Relaxed point defects in ZnAlSbTe (R3m)

Each is one defect in a periodic cell, named by the atoms that it adds and removes. Nearby atoms may have rearranged, and its site needn't be the most stable one. Unless it was free, the lattice is the bulk crystal's, which may come from another functional.

Sb in place of one Te atom (Al25Sb26Te24Zn25, charge -1), relaxed in r2SCAN+rVV10:
100
Lattice="-10.8251 -6.2499 7.0658 0 12.4998 7.0658 -10.8251 6.2499 -7.0658" pbc="T T T"
Sb -10.824 6.249 -4.462
Al -12.993 4.997 -3.6
Al -8.656 4.996 -3.599
Al -10.826 8.754 -3.599
Te -10.827 1.237 -0.945
Te -19.484 1.253 -0.939
Te -15.158 1.259 -0.94
Te -6.495 1.256 -0.942
Te -2.168 1.255 -0.937
Te -17.316 4.995 -0.941
Te -12.987 5.003 -0.94
Te -8.67 4.999 -0.938
Te -4.34 4.995 -0.939
Te -10.831 8.743 -0.938
Te -15.167 8.756 -0.943
Te -6.492 8.753 -0.944
Te -12.984 12.499 -0.943
Te -8.67 12.496 -0.939
Te -10.825 16.249 -0.939
Zn -10.832 3.732 0.003
Zn -6.504 3.748 0.006
Zn -15.153 3.753 0.008
Zn -13.009 7.504 0.005
Zn -8.657 7.502 -0.003
Zn -4.331 7.496 0
Zn -10.83 11.243 0.005
Zn -6.5 11.252 0.001
Sb -17.315 0 2.602
Sb -12.983 0.008 2.608
Sb -8.666 0.008 2.607
Sb -4.334 0.001 2.603
Sb -19.482 3.753 2.602
Sb -15.142 3.756 2.614
Sb -10.824 3.765 2.596
Sb -6.51 3.757 2.612
Sb -2.168 3.755 2.602
Sb -17.309 7.502 2.609
Sb -12.976 7.489 2.599
Sb -8.675 7.489 2.592
Sb -4.341 7.502 2.607
Sb -15.15 11.239 2.608
Sb -10.824 11.23 2.611
Sb -6.501 11.237 2.608
Sb -12.99 14.994 2.603
Sb -8.658 14.993 2.601
Al -15.145 -1.253 3.465
Al -10.825 -1.257 3.477
Al -6.504 -1.253 3.463
Al -17.31 2.505 3.464
Al -12.973 2.506 3.484
Al -8.678 2.506 3.485
Al -4.341 2.507 3.464
Al -10.824 6.248 3.54
Al -19.482 6.26 3.465
Al -15.142 6.26 3.484
Al -6.509 6.262 3.484
Al -2.165 6.262 3.461
Al -17.326 10.005 3.477
Al -12.993 9.98 3.484
Al -8.657 9.978 3.486
Al -4.322 10.005 3.476
Al -15.163 13.744 3.463
Al -10.825 13.734 3.463
Al -6.486 13.742 3.462
Te -10.827 -1.23 6.14
Te -13.009 2.503 6.138
Te -8.648 2.504 6.14
Te -15.164 6.234 6.136
Sb -10.826 6.25 6.14
Te -6.491 6.238 6.141
Te -17.307 9.992 6.14
Te -12.986 10.009 6.14
Te -8.674 10.007 6.142
Te -4.343 9.996 6.14
Zn -12.91 5.047 7.031
Zn -8.742 5.051 7.032
Zn -10.835 8.652 7.034
Zn -12.991 -2.494 7.06
Zn -8.665 -2.496 7.059
Zn -6.504 1.246 7.066
Zn -10.829 1.275 7.061
Zn -4.331 5.005 7.065
Zn -19.484 8.748 7.058
Zn -15.139 8.735 7.062
Zn -6.516 8.741 7.057
Zn -2.17 8.75 7.059
Zn -17.32 12.496 7.059
Zn -12.998 12.495 7.066
Zn -8.658 12.494 7.064
Zn -4.334 12.499 7.061
Sb -10.822 1.262 9.671
Sb -12.999 4.994 9.654
Sb -8.645 4.995 9.653
Sb -15.144 8.745 9.673
Sb -6.503 8.745 9.668
Sb -10.823 8.764 9.655
Al -10.822 3.774 10.522
Al -12.969 7.49 10.525
Al -8.677 7.491 10.524
Zn -10.827 6.251 14.124

Zn in place of one Al atom (Al24Sb25Te25Zn26, charge -1), relaxed in r2SCAN+rVV10:
100
Lattice="-10.8251 -6.2499 7.0658 0 12.4998 7.0658 -10.8251 6.2499 -7.0658" pbc="T T T"
Zn -10.828 6.249 -7.06
Sb -10.825 6.247 -4.455
Al -12.992 4.997 -3.589
Al -8.66 4.996 -3.586
Al -10.825 8.749 -3.588
Te -10.828 1.242 -0.946
Te -19.483 1.253 -0.929
Te -15.154 1.251 -0.934
Te -6.502 1.251 -0.934
Te -2.17 1.254 -0.927
Te -17.319 5.002 -0.934
Te -12.988 5.001 -0.941
Te -8.668 5.001 -0.938
Te -4.336 5.001 -0.934
Te -10.828 8.741 -0.939
Te -15.159 8.753 -0.944
Te -6.493 8.75 -0.944
Te -12.988 12.497 -0.936
Te -8.66 12.493 -0.934
Te -10.825 16.245 -0.929
Zn -17.317 -0.005 0.006
Zn -4.34 -0.002 0.007
Zn -10.831 3.73 0.03
Zn -15.15 3.753 0.009
Zn -6.507 3.753 0.011
Zn -2.168 3.758 0.006
Zn -13.006 7.501 0.034
Zn -8.651 7.504 0.033
Zn -10.827 11.236 0.008
Zn -8.656 14.992 0.007
Sb -17.32 -0.003 2.613
Sb -12.995 -0.001 2.609
Sb -8.651 0 2.608
Sb -4.33 0.001 2.612
Sb -19.485 3.749 2.613
Sb -15.149 3.752 2.614
Sb -10.823 3.785 2.615
Sb -6.501 3.754 2.614
Sb -2.164 3.75 2.612
Sb -17.322 7.494 2.609
Sb -12.955 7.476 2.618
Sb -8.686 7.479 2.618
Sb -4.319 7.497 2.609
Sb -10.823 11.236 2.611
Sb -15.149 11.254 2.608
Sb -6.494 11.253 2.611
Sb -12.989 14.997 2.612
Sb -8.659 14.996 2.613
Al -6.513 6.274 3.449
Al -12.996 9.962 3.45
Al -8.649 9.965 3.45
Al -15.151 -1.253 3.47
Al -6.498 -1.253 3.47
Al -10.823 -1.243 3.466
Al -17.308 2.505 3.467
Al -12.957 2.51 3.45
Al -8.691 2.511 3.451
Al -4.342 2.508 3.467
Zn -10.819 6.247 3.457
Al -19.484 6.253 3.47
Al -15.129 6.272 3.451
Al -2.159 6.254 3.469
Al -17.311 9.996 3.468
Al -4.33 9.999 3.469
Al -15.159 13.746 3.469
Al -10.825 13.731 3.465
Al -6.489 13.747 3.47
Te -10.826 -1.24 6.132
Te -12.993 2.505 6.123
Te -8.656 2.509 6.124
Te -15.15 6.242 6.123
Te -10.824 6.249 6.114
Te -6.497 6.245 6.122
Te -17.314 9.994 6.134
Te -12.985 9.994 6.124
Te -8.666 9.994 6.123
Te -4.338 9.998 6.134
Zn -8.662 -2.493 7.071
Zn -15.15 1.258 7.066
Zn -10.824 1.267 7.06
Zn -6.504 1.259 7.065
Zn -17.309 4.999 7.068
Zn -12.953 5.019 7.064
Zn -8.694 5.024 7.064
Zn -4.341 5.001 7.066
Zn -15.145 8.739 7.063
Zn -10.828 8.705 7.063
Zn -6.509 8.741 7.063
Zn -2.173 8.745 7.071
Zn -12.99 12.484 7.065
Zn -8.668 12.483 7.065
Sb -10.82 1.255 9.672
Sb -12.993 4.997 9.677
Sb -8.646 4.995 9.676
Sb -15.151 8.748 9.674
Sb -6.496 8.748 9.674
Sb -10.822 8.76 9.676
Al -10.82 3.757 10.537
Al -12.982 7.498 10.539
Al -8.664 7.497 10.537
